Relaxed surfaces of AsBiSb3Al3Ga2 (P1)

Miller indices refer to the conventional cell with roughly a = 7.5 Å, b = 6.1 Å, c = 7.5 Å, alpha = 65.9°, beta = 80.4°, gamma = 65.9°. A slab's termination, or an adsorbate's site, needn't be the most stable one. Unless it was free, the lattice is the bulk crystal's, which may come from another functional.

A (10-3) slab (15 Al, 5 As, 5 Bi, 10 Ga and 15 Sb atoms), relaxed in r2SCAN with the first 10 atoms held:
50
Lattice="6.0985 0 0 -0.006 21.5434 0 0 0 23.268" pbc="T T F"
Al 4.429 15.104 11.539
Al 4.705 6.56 11.6
As 0.005 8.611 11.624
Bi -0.002 12.928 11.614
Sb 6.088 0.035 11.661
Ga 4.484 2.151 11.729
Sb -0.001 4.277 11.676
Al 4.64 10.616 11.654
Sb 6.088 17.191 11.65
Ga 4.6 19.38 11.686
Bi 0.247 4.252 6.929
Sb 0.221 8.617 7.109
Sb 0.117 12.998 7.109
Sb 0.16 17.204 7.086
As 0.155 -0.001 7.22
Al 5.063 2.022 7.834
Al 4.961 6.448 7.776
Ga 5.026 10.765 7.852
Ga 4.893 15.122 7.94
Al 5.138 19.485 7.857
Al 1.368 0.041 9.359
Ga 1.459 4.285 9.426
Al 1.591 13.029 9.369
Al 1.505 17.077 9.41
Sb 3.016 2.134 9.505
Sb 2.994 6.479 9.523
Ga 1.408 8.633 9.512
Sb 3.016 10.764 9.522
As 2.998 15.083 9.5
Bi 2.987 19.377 9.464
As 3.006 2.111 13.758
Bi 2.998 6.443 13.759
Al 1.347 8.64 13.762
Sb 2.993 10.756 13.773
Sb 3.01 15.112 13.806
Sb 2.997 19.371 13.823
Al 1.547 0.086 13.873
Al 1.538 4.12 13.882
Ga 1.48 12.95 13.929
Ga 1.413 17.225 13.913
Al 4.878 2.106 15.333
Al 5.091 15.18 15.43
Al 5.084 19.233 15.424
Ga 5.055 6.467 15.476
Ga 4.964 10.794 15.503
As 0.162 17.211 16.051
Sb 0.138 4.215 16.177
Sb 0.211 8.65 16.202
Sb 0.175 12.956 16.271
Bi 0.187 21.527 16.296

A (223) slab (15 Al, 5 As, 5 Bi, 10 Ga and 15 Sb atoms), relaxed in r2SCAN with the first 10 atoms held:
50
Lattice="7.466 0 0 -2.5041 17.599 0 0 0 23.3025" pbc="T T F"
Ga 5.025 14.948 11.539
Al 2.493 1.054 11.584
Sb 4.948 7.038 11.609
Ga -0.002 7.874 11.648
Sb 2.511 14.06 11.643
Sb 0.039 0.005 11.657
As 2.481 3.539 11.661
Al 4.82 4.365 11.711
Bi -0.023 10.59 11.658
Al 2.586 11.398 11.764
Sb -0.212 10.649 7.027
Bi 2.334 14.217 7.014
Sb 7.399 0.064 7.06
Sb 2.356 3.712 7.102
As 4.84 7.175 7.23
Ga 2.206 1.179 7.78
Al 4.643 4.832 7.836
Ga 2.075 11.654 7.828
Al -0.499 8.142 7.876
Al 4.733 15.173 7.948
Al -1.22 11.567 9.346
Ga 6.286 0.768 9.397
Ga 3.798 7.914 9.356
Al 1.148 14.874 9.442
Bi 6.268 3.501 9.523
Al 1.412 4.355 9.542
Sb 1.288 7.02 9.472
Sb 3.771 10.564 9.516
As -1.22 14.069 9.519
Sb 1.254 17.563 9.49
Sb 6.252 3.493 13.812
Ga 1.321 4.35 13.762
Sb 1.32 7.021 13.769
Al 3.797 8.048 13.843
As 3.769 10.554 13.798
Sb -1.232 14.046 13.752
Bi 1.248 17.591 13.814
Ga 1.301 14.865 13.874
Al 6.348 0.823 13.97
Al -1.343 11.376 13.953
Ga 2.234 11.672 15.358
Al 4.641 15.348 15.401
Al 1.976 1.086 15.501
Ga 4.595 4.623 15.514
Al -0.34 8.173 15.459
As 7.327 0.067 16.1
Sb 2.241 3.632 16.179
Sb -0.062 10.682 16.222
Sb 2.405 14.166 16.213
Bi 4.747 7.212 16.332

A (02-1) slab (15 Al, 5 As, 5 Bi, 10 Ga and 15 Sb atoms), relaxed in r2SCAN with the first 10 atoms held:
50
Lattice="7.468 0 0 -2.5019 17.5933 0 0 0 23.3386" pbc="T T F"
Al -1.369 16.719 11.539
Bi 3.72 0.027 11.666
Sb 6.254 3.493 11.679
Ga 6.248 6.143 11.718
Sb 1.273 7.03 11.657
Al 1.4 9.709 11.655
As 3.726 10.577 11.671
Ga 3.712 13.075 11.657
Sb -1.288 14.055 11.698
Al 3.686 2.753 11.8
Bi -1.097 13.998 6.987
Sb 6.459 3.379 7.1
Sb 3.831 10.346 7.14
Sb 1.361 17.508 7.108
As 1.352 6.958 7.234
Al 4.024 12.888 7.81
Ga 4.144 2.407 7.872
Al -0.745 5.922 7.866
Ga 1.53 9.296 7.894
Al -0.971 16.547 7.959
Al 2.341 6.168 9.347
Ga -0.033 2.53 9.45
Ga -0.06 13.255 9.447
Al 2.581 16.787 9.4
As 7.437 0.015 9.516
Sb 2.445 3.512 9.549
Bi 4.924 7.073 9.507
Sb 2.463 14.101 9.535
Al 4.869 9.81 9.573
Sb -0.033 10.588 9.552
Sb 7.445 0.036 13.777
As 2.446 3.545 13.813
Sb 4.914 7.046 13.819
Al 4.827 9.731 13.771
Bi -0.028 10.586 13.835
Sb 2.473 14.098 13.837
Al 0.08 2.716 13.915
Ga 2.445 6.054 13.881
Al -0.077 13.316 14.004
Ga 2.44 16.754 13.959
Al 3.96 2.407 15.368
Ga -0.94 16.359 15.434
Al 6.59 5.936 15.52
Al 4.216 12.999 15.46
Ga 1.668 9.407 15.565
As -1.144 14.032 16.103
Sb 3.985 10.469 16.219
Bi 6.34 3.363 16.335
Sb 1.477 6.867 16.255
Sb 1.282 17.497 16.263

A (301) slab (15 Al, 5 As, 5 Bi, 10 Ga and 15 Sb atoms), relaxed in r2SCAN with the first 10 atoms held:
50
Lattice="6.0985 0 0 0.0074 21.5453 0 0 0 23.3293" pbc="T T F"
Al 4.71 12.88 11.539
Ga 4.484 4.391 11.638
As 3.056 6.441 11.642
Al 4.434 8.51 11.612
Sb 3.04 10.787 11.6
Bi 3.054 15.048 11.633
Ga 4.609 17.275 11.644
Sb 3.042 2.158 11.679
Sb 3.054 19.42 11.667
Al 4.641 0.008 11.791
Sb 2.822 2.089 7.02
Bi 2.786 6.45 7.003
Sb 2.888 10.851 7.14
Sb 2.915 15.088 7.083
As 2.899 19.339 7.208
Al 4.167 4.238 7.778
Ga 4.144 8.633 7.824
Al 4.023 21.406 7.822
Ga 4.071 17.322 7.877
Al 4.236 12.971 7.973
Al 1.688 19.336 9.35
Ga 1.612 2.187 9.414
Ga 1.48 10.872 9.422
Al 1.478 14.962 9.359
Sb 0.036 4.339 9.529
Al 1.654 6.481 9.544
Sb 0.031 8.63 9.529
As 0.046 12.921 9.498
Sb 0.051 17.223 9.47
Bi 0.044 21.51 9.49
Sb 0.026 4.295 13.748
Al 1.692 6.399 13.758
Bi 0.058 8.611 13.771
Sb 0.045 12.977 13.792
Sb 0.045 17.256 13.83
As 0.051 21.52 13.785
Al 1.465 2.034 13.867
Ga 1.627 10.852 13.882
Ga 1.509 19.475 13.87
Al 1.635 15.11 13.988
Al 4.27 21.474 15.347
Ga 4.093 13.037 15.44
Al 4.042 17.131 15.407
Ga 4.143 4.342 15.46
Al 4.118 8.68 15.526
As 2.928 15.081 16.081
Sb 2.821 6.478 16.197
Sb 2.875 19.38 16.175
Bi 2.87 2.086 16.272
Sb 2.839 10.88 16.277

A (111) slab (18 Al, 6 As, 6 Bi, 12 Ga and 18 Sb atoms), relaxed in r2SCAN with the first 28 atoms held:
60
Lattice="7.466 0 0 2.4731 14.7177 0 0 0 30.276" pbc="T T F"
Sb 7.426 1.254 11.718
Sb 8.663 8.613 11.718
Ga 7.402 3.828 12.382
Ga 8.639 11.187 12.382
Sb 2.451 4.647 12.742
Sb 3.687 12.006 12.742
Al 2.376 7.157 13.637
Al 3.613 14.516 13.637
Bi 3.748 0.602 13.772
Bi 4.985 7.96 13.772
Ga 3.728 3.202 14.558
Ga 4.964 10.56 14.558
Sb 6.243 4.012 14.765
Sb 7.48 11.371 14.765
Al 6.371 6.538 15.645
Al 7.607 13.897 15.645
As 1.245 7.343 15.839
As 2.481 14.702 15.839
Al 7.462 2.383 16.493
Al 8.699 9.742 16.493
Sb 2.449 3.364 16.87
Sb 3.686 10.723 16.87
Ga 2.425 5.938 17.535
Ga 3.662 13.297 17.535
Sb 4.939 6.757 17.894
Sb 6.176 14.116 17.894
Al 3.628 1.908 18.789
Al 4.865 9.267 18.789
Sb 7.59 2.529 7.369
Ga 5.677 1.049 8.306
Bi 2.613 5.845 8.273
Bi 3.972 13.134 8.258
Al 7.701 4.651 8.914
Al 8.884 13.431 9.004
Ga 1.237 0.978 9.296
Sb 5.179 9.244 9.335
Sb 3.675 1.94 9.719
Ga 2.914 8.051 9.781
Al 3.804 4.518 10.399
Al 5.006 11.722 10.391
As 6.176 5.258 10.732
As 7.391 12.568 10.748
Al 6.181 7.707 11.263
Al 4.942 0.278 11.375
Bi 6.222 2.754 18.846
Bi 7.464 10.112 18.949
Ga 6.124 5.282 19.818
Ga 7.378 12.711 19.807
Sb 2.436 13.55 19.949
Sb 1.286 6.128 20.003
Al 1.85 8.725 20.329
Al 7.393 1.369 20.834
As 2.319 2.064 20.929
As 3.995 9.44 21.124
Al 2.941 4.392 21.201
Al 4.092 11.883 21.159
Ga 3.971 0.695 22.096
Sb 5.236 4.872 22.348
Sb 6.332 12.782 22.282
Sb 5.974 2.129 23.011

A (010) slab (18 Al, 6 As, 6 Bi, 12 Ga and 18 Sb atoms), relaxed in r2SCAN with the first 30 atoms held:
60
Lattice="7.468 0 0 2.474 14.7149 0 0 0 30.301" pbc="T T F"
Ga 1.255 4.945 11.428
Ga 2.492 12.303 11.428
Sb 6.254 4.02 11.753
Sb 7.491 11.378 11.753
Al 6.335 1.427 12.382
Al 7.572 8.784 12.382
Bi 3.748 0.602 12.767
Bi 4.985 7.96 12.767
Al 5.019 5.392 13.693
Al 6.256 12.75 13.693
Sb 2.451 4.649 13.795
Sb 3.688 12.006 13.795
Ga 2.457 2.127 14.608
Ga 3.694 9.485 14.608
Sb 7.432 1.261 14.809
Sb 8.669 8.618 14.809
Al 1.074 6.056 15.592
Al 2.311 13.414 15.592
As 6.216 5.23 15.861
As 7.453 12.588 15.861
Ga 6.23 2.838 16.58
Ga 7.467 10.196 16.58
Sb 3.762 1.913 16.905
Sb 4.999 9.27 16.905
Al 5.079 6.677 17.534
Al 6.316 14.034 17.534
Bi 2.493 5.853 17.919
Bi 3.73 13.21 17.919
Al 2.526 3.285 18.845
Al 3.763 10.642 18.845
Bi 5.97 2.691 7.267
Al 7.974 4.17 8.262
Sb 4.756 6.858 8.37
Sb 6.081 14.099 8.392
Al 5.923 0.554 8.939
Al 7.259 6.548 9
Ga 4.992 4.35 9.326
Sb 3.454 10.8 9.435
Sb 2.536 3.36 9.714
Ga 5.754 11.949 9.835
Al 2.393 0.757 10.353
Al 3.651 8.262 10.358
As 0.038 -0.001 10.733
As 1.304 7.376 10.755
Sb 7.44 2.505 18.891
Sb 8.668 9.865 18.979
Ga 0.047 0.044 19.856
Ga 1.269 7.343 19.857
Sb 6.245 6.433 19.971
Sb 7.397 13.85 20.034
Al 6.845 11.236 20.297
Al 6.276 3.879 20.811
As 3.882 3.163 20.96
Ga 4.599 8.068 21.201
As 4.716 10.508 21.151
Ga 3.26 0.823 21.252
Al 2.253 4.571 22.093
Sb 2.36 7.226 22.311
Sb 0.975 0.355 22.369
Bi 7.639 3.134 23.126
